Relaxed crystal structures

Ag5I4Cl (R3m), relaxed in r2SCAN:
{"group": "R3m", "cell": {"a": 4.582, "c": 55.635}, "sites": [["Ag", "3a", 0, 0, 0], ["Ag", "3a", 0, 0, 0.1946], ["Ag", "3a", 0, 0, 0.4019], ["Ag", "3a", 0, 0, 0.5973], ["Ag", "3a", 0, 0, 0.7917], ["I", "3a", 0, 0, 0.051], ["I", "3a", 0, 0, 0.2455], ["I", "3a", 0, 0, 0.6482], ["I", "3a", 0, 0, 0.8428], ["Cl", "3a", 0, 0, 0.4486]]}

Zn5Te4S (R3m), relaxed in r2SCAN:
{"group": "R3m", "cell": {"a": 4.234, "c": 51.712}, "sites": [["Zn", "3a", 0, 0, 0], ["Zn", "3a", 0, 0, 0.1951], ["Zn", "3a", 0, 0, 0.3901], ["Zn", "3a", 0, 0, 0.5975], ["Zn", "3a", 0, 0, 0.7927], ["Te", "3a", 0, 0, 0.1441], ["Te", "3a", 0, 0, 0.5466], ["Te", "3a", 0, 0, 0.7417], ["Te", "3a", 0, 0, 0.9489], ["S", "3a", 0, 0, 0.345]]}

Zn5Te4Se (R3m), relaxed in r2SCAN:
{"group": "R3m", "cell": {"a": 4.267, "c": 52.179}, "sites": [["Zn", "3a", 0, 0, 0], ["Zn", "3a", 0, 0, 0.1969], ["Zn", "3a", 0, 0, 0.3938], ["Zn", "3a", 0, 0, 0.5984], ["Zn", "3a", 0, 0, 0.7953], ["Te", "3a", 0, 0, 0.1462], ["Te", "3a", 0, 0, 0.5478], ["Te", "3a", 0, 0, 0.7447], ["Te", "3a", 0, 0, 0.9492], ["Se", "3a", 0, 0, 0.3467]]}
